Relaxed structures from a DFT study of the gas-phase protolysis Pt(MeCp)(CH3)3 + N2H4 → Pt(NH2NH)(MeCp)(CH3)2 + CH4

They can include metastable forms and fragments. Learned potentials proposed many of the starting structures.

A free molecule (8 C, 16 H, 2 N and 1 Pt atoms, singlet), relaxed in ωB97X-D3(BJ):
27
pbc="F F F"
Pt 0.184 -0.442 0.267
C -0.03 -2.331 -0.493
H 0.084 -2.298 -1.589
H 0.734 -3.006 -0.079
H -1.02 -2.747 -0.25
C -0.054 -1.336 2.097
H -0.371 -0.575 2.828
H -0.814 -2.131 2.063
H 0.895 -1.784 2.427
C -0.631 2.719 -0.593
H -1.526 2.286 -0.112
H -0.847 2.881 -1.66
H -0.433 3.696 -0.13
C 0.535 1.793 -0.415
C 1.061 0.895 -1.398
H 0.756 0.847 -2.443
C 2.122 0.141 -0.788
H 2.739 -0.61 -1.281
C 2.227 0.546 0.568
H 2.943 0.167 1.296
C 1.234 1.561 0.802
H 1.064 2.088 1.741
N -1.819 -0.239 0.274
H -2.23 -0.944 0.876
N -2.452 -0.395 -0.981
H -2.243 0.425 -1.538
H -2.109 -1.207 -1.491
